Relaxed point defects in Hf2ON2 (P1)

Each is one defect in a periodic cell, named by the atoms that it adds and removes. Nearby atoms may have rearranged, and its site needn't be the most stable one. Unless it was free, the lattice is the bulk crystal's, which may come from another functional.

One interstitial O atom (Hf64N64O33, charge -2), relaxed in r2SCAN:
161
Lattice="11.5707 -8.2058 -0.002 11.5831 4.0744 -7.1282 11.5758 4.1282 7.1274" pbc="T T T"
Hf 20.179 -1.692 -6.87
Hf 14.402 2.449 -6.777
Hf 16.91 0.242 -6.541
N 19.41 -2.9 -5.345
Hf 11.138 1.278 -5.285
O 10.584 3.461 -5.321
O 20.956 -0.594 -5.159
Hf 19.726 1.183 -5.159
N 16.431 -1.258 -5.092
Hf 19.978 -5.005 -4.968
Hf 14.375 -0.871 -4.989
Hf 23.043 -0.873 -5.032
Hf 17.057 3.217 -5.007
Hf 14.455 5.079 -4.86
Hf 17.36 -3.154 -4.839
N 17.622 1.253 -4.814
N 14.979 2.967 -4.813
Hf 20.23 -1.977 -3.579
O 19.278 -0.083 -3.461
N 14.879 0.404 -3.453
N 23.568 0.396 -3.451
N 11.982 1.908 -3.464
N 20.747 2.041 -3.521
Hf 17.374 6.081 -3.523
N 13.739 -2.172 -3.37
N 22.393 -2.143 -3.391
Hf 17.134 -0.181 -3.28
Hf 8.252 -0.141 -3.268
Hf 25.613 -0.134 -3.271
Hf 14.013 -4.277 -3.236
Hf 22.666 -4.243 -3.235
O 16.111 -3.878 -3.165
Hf 19.821 3.953 -3.225
O 13.249 4.395 -3.164
N 20.508 -4.185 -3.113
N 17.609 4.044 -3.122
Hf 16.9 -5.956 -3.025
O 18.142 -2.213 -3.009
O 26.865 -1.948 -3.043
Hf 14.021 2.244 -3.036
Hf 22.713 2.271 -3.031
Hf 22.775 -0.755 -1.775
Hf 14.127 -0.739 -1.806
N 9.192 1.063 -1.779
N 26.564 1.067 -1.785
O 11.826 -0.984 -1.738
O 29.184 -0.981 -1.733
N 17.757 1.125 -1.72
Hf 19.925 1.069 -1.716
O 18.149 -4.889 -1.564
O 20.6 -1.104 -1.606
O 23.956 3.35 -1.569
O 15.26 3.359 -1.57
Hf 14.22 -6.992 -1.487
Hf 11.33 1.222 -1.484
Hf 28.698 1.224 -1.468
Hf 17.091 -2.928 -1.353
Hf 25.78 -2.913 -1.367
N 7.413 -1.083 -1.4
N 16.13 -1.09 -1.429
N 24.788 -1.079 -1.402
Hf 22.894 5.294 -1.365
Hf 11.618 -5.122 -1.256
Hf 20.288 -5.117 -1.27
N 13.775 -4.946 -1.267
Hf 8.419 -2.904 -1.323
Hf 17.402 3.105 -1.258
N 19.546 3.228 -1.293
N 10.882 3.267 -1.26
N 4.815 1.217 -1.163
N 13.504 1.224 -1.163
N 22.15 1.208 -1.202
Hf 26.081 3.081 -1.247
Hf 8.682 -0.032 0.024
Hf 17.354 0.005 0.019
Hf 26.054 -0.007 -0.001
N 7.429 -4.016 0.148
N 16.125 -4.03 0.146
O 4.997 -1.67 0.089
O 13.735 -1.69 0.124
N 13.241 4.199 0.126
N 21.924 4.186 0.111
O 19.513 6.503 0.118
N 9.45 -2.052 0.234
N 18.118 -2.054 0.234
N 26.82 -2.046 0.216
O 22.446 -1.715 0.162
Hf 23.027 2.405 0.248
N 23.924 6.16 0.221
Hf 17.257 -5.779 0.274
Hf 11.495 -1.638 0.341
Hf 28.883 -1.63 0.35
Hf 14.368 2.433 0.27
O 10.695 -6.331 0.42
N 20.517 -3.76 0.385
N 11.858 -3.745 0.356
Hf 20.18 -1.651 0.358
N 2.045 0.424 0.441
N 10.731 0.418 0.448
N 19.403 0.402 0.405
N 28.094 0.41 0.446
N 17.632 4.465 0.392
N 26.302 4.453 0.385
O 7.772 1.889 0.483
O 16.435 1.912 0.514
O 25.123 1.888 0.453
Hf 14.039 -3.852 0.582
Hf 22.713 -3.856 0.585
Hf 19.825 4.328 0.56
Hf 16.92 -2.797 1.848
Hf 25.599 -2.794 1.838
O 7.647 -0.629 1.809
O 16.364 -0.614 1.822
O 25.05 -0.624 1.811
N 4.911 1.238 1.793
N 13.62 1.203 1.788
N 22.293 1.191 1.78
N 13.523 -5.315 2.019
N 10.608 2.878 2.029
N 19.286 2.876 2.016
Hf 20.126 -4.96 2.102
Hf 14.169 -0.894 2.128
Hf 22.849 -0.904 2.136
Hf 17.236 3.25 2.103
O 17.899 -4.65 2.167
Hf 20.235 0.987 2.227
O 23.679 3.538 2.164
O 14.994 3.553 2.171
N 12.112 -1.123 2.317
N 20.787 -1.126 2.332
N 29.478 -1.132 2.326
Hf 11.568 0.997 2.263
N 14.872 -2.894 2.387
N 23.559 -2.911 2.392
N 20.666 5.297 2.374
Hf 14.478 1.995 3.599
Hf 23.159 1.996 3.596
N 20.656 -3.673 3.676
N 17.767 -2.174 3.669
N 26.449 -2.192 3.661
N 17.772 4.525 3.68
N 7.944 1.976 3.764
N 16.625 1.959 3.759
Hf 22.711 -4.218 3.854
Hf 16.909 -0.137 3.901
N 14.716 -0.058 4.017
N 23.401 -0.056 4.013
O 10.387 0.35 3.97
O 19.039 0.297 3.95
Hf 19.79 -1.814 4.099
O 12.405 2.186 4.076
O 21.074 2.177 4.074
Hf 19.869 -4.822 5.339
N 23.669 -3.015 5.326
Hf 16.979 3.378 5.335
O 14.703 3.15 5.381
O 21.05 -0.722 5.555
N 10.311 3.048 5.719
N 16.655 -0.809 5.862
N 19.283 -2.855 5.952
Hf 11.583 4.123 7.114

One interstitial O atom (Hf64N64O33), loosely relaxed in r2SCAN:
161
Lattice="11.5707 -8.2058 -0.002 11.5831 4.0744 -7.1282 11.5758 4.1282 7.1274" pbc="T T T"
Hf 11.581 4.075 -7.123
Hf 20.153 -1.692 -6.853
Hf 14.401 2.447 -6.773
Hf 16.921 0.23 -6.553
N 19.421 -2.94 -5.347
Hf 11.133 1.292 -5.281
Hf 19.808 1.28 -5.263
O 10.582 3.456 -5.309
N 16.364 -1.262 -5.12
Hf 19.961 -5.022 -4.989
Hf 14.303 -0.889 -5.042
Hf 23.022 -0.876 -5.021
Hf 17.059 3.18 -4.963
Hf 17.361 -3.152 -4.86
O 20.776 -0.579 -4.94
Hf 14.465 5.076 -4.855
N 14.998 2.95 -4.794
N 17.751 1.162 -4.737
Hf 20.266 -2.147 -3.517
N 14.811 0.381 -3.477
N 11.986 1.899 -3.457
Hf 17.374 6.099 -3.535
N 13.713 -2.181 -3.384
N 22.427 -2.18 -3.385
N 23.549 0.399 -3.445
N 20.681 1.922 -3.436
Hf 16.875 -0.212 -3.346
Hf 25.611 -0.13 -3.276
Hf 14.004 -4.274 -3.231
Hf 22.701 -4.273 -3.226
O 16.126 -3.853 -3.174
Hf 8.24 -0.133 -3.25
Hf 19.8 3.95 -3.224
O 13.26 4.378 -3.164
N 20.517 -4.194 -3.112
O 18.165 -2.092 -3.098
O 26.862 -1.939 -3.057
N 17.616 4.069 -3.104
Hf 16.891 -5.952 -3.021
Hf 14.01 2.247 -3.02
Hf 22.714 2.269 -3.041
O 18.462 0.219 -2.065
Hf 14.073 -0.758 -1.805
Hf 22.777 -0.771 -1.796
Hf 5.398 -0.745 -1.771
N 9.195 1.072 -1.77
N 26.555 1.078 -1.791
N 17.467 1.251 -1.764
O 20.592 -1.054 -1.695
O 11.81 -0.985 -1.731
O 29.188 -0.974 -1.737
O 18.158 -4.877 -1.573
O 15.25 3.386 -1.562
O 23.947 3.352 -1.576
Hf 14.211 -6.982 -1.475
Hf 11.331 1.221 -1.47
Hf 28.691 1.225 -1.483
Hf 8.411 -2.904 -1.35
Hf 17.102 -2.923 -1.377
Hf 25.769 -2.901 -1.362
N 7.411 -1.075 -1.39
N 16.072 -1.125 -1.439
N 24.785 -1.07 -1.41
Hf 20.136 1.271 -1.417
Hf 22.888 5.305 -1.363
Hf 11.599 -5.115 -1.253
N 13.76 -4.938 -1.257
Hf 26.079 3.091 -1.266
N 10.882 3.264 -1.25
N 19.532 3.277 -1.25
Hf 20.289 -5.117 -1.249
N 4.806 1.225 -1.156
N 13.509 1.225 -1.158
N 22.197 1.222 -1.156
Hf 17.357 3.241 -1.209
Hf 8.679 -0.002 0.014
Hf 17.348 -0.008 -0.029
Hf 26.051 -0.006 -0.007
N 7.441 -4 0.134
N 16.128 -4.014 0.124
O 5.03 -1.694 0.142
O 13.706 -1.696 0.123
O 22.421 -1.7 0.143
N 13.237 4.209 0.133
N 21.919 4.201 0.124
O 19.512 6.519 0.132
N 9.437 -2.039 0.238
N 18.128 -2.047 0.203
N 26.814 -2.036 0.215
N 23.92 6.168 0.222
Hf 17.254 -5.774 0.272
Hf 11.498 -1.634 0.347
Hf 20.181 -1.639 0.337
Hf 28.868 -1.605 0.347
Hf 14.363 2.437 0.288
Hf 23.053 2.443 0.287
N 11.824 -3.744 0.379
N 20.513 -3.742 0.382
N 28.091 0.424 0.438
N 19.389 0.456 0.448
N 17.632 4.505 0.435
N 26.298 4.459 0.368
O 10.655 -6.299 0.47
N 2.042 0.421 0.457
N 10.727 0.42 0.454
O 7.775 1.901 0.477
O 25.122 1.895 0.452
O 16.428 1.952 0.514
Hf 14.029 -3.851 0.583
Hf 22.712 -3.849 0.592
Hf 19.825 4.362 0.609
Hf 16.919 -2.785 1.827
Hf 25.593 -2.787 1.844
O 7.672 -0.623 1.833
O 16.371 -0.601 1.773
O 25.044 -0.617 1.808
N 4.933 1.202 1.79
N 13.608 1.206 1.796
N 22.292 1.203 1.788
N 13.49 -5.318 2.024
N 10.602 2.886 2.034
N 19.281 2.892 2.041
Hf 20.123 -4.947 2.11
Hf 14.169 -0.887 2.121
Hf 22.844 -0.898 2.133
Hf 17.227 3.25 2.13
O 17.891 -4.646 2.158
O 23.669 3.545 2.159
O 14.982 3.557 2.19
N 12.103 -1.123 2.321
N 20.772 -1.117 2.315
N 29.464 -1.122 2.329
Hf 11.558 1.004 2.272
Hf 20.236 1.002 2.273
N 14.871 -2.889 2.377
N 23.549 -2.9 2.394
N 20.666 5.304 2.393
Hf 14.472 1.999 3.608
Hf 23.146 1.986 3.606
N 20.651 -3.667 3.684
N 17.764 -2.163 3.658
N 26.442 -2.18 3.671
N 17.762 4.53 3.704
N 7.947 1.977 3.761
N 16.621 1.966 3.772
Hf 22.705 -4.207 3.865
Hf 16.904 -0.131 3.891
N 14.723 -0.061 4.001
N 23.389 -0.061 4.014
O 10.358 0.312 3.963
O 19.035 0.306 3.966
Hf 19.791 -1.809 4.098
O 12.392 2.182 4.083
O 21.065 2.179 4.083
Hf 19.866 -4.816 5.342
N 23.652 -3.004 5.351
O 14.71 3.144 5.405
O 21.044 -0.719 5.559
N 10.304 3.054 5.729
N 16.659 -0.802 5.86
N 19.276 -2.838 5.962
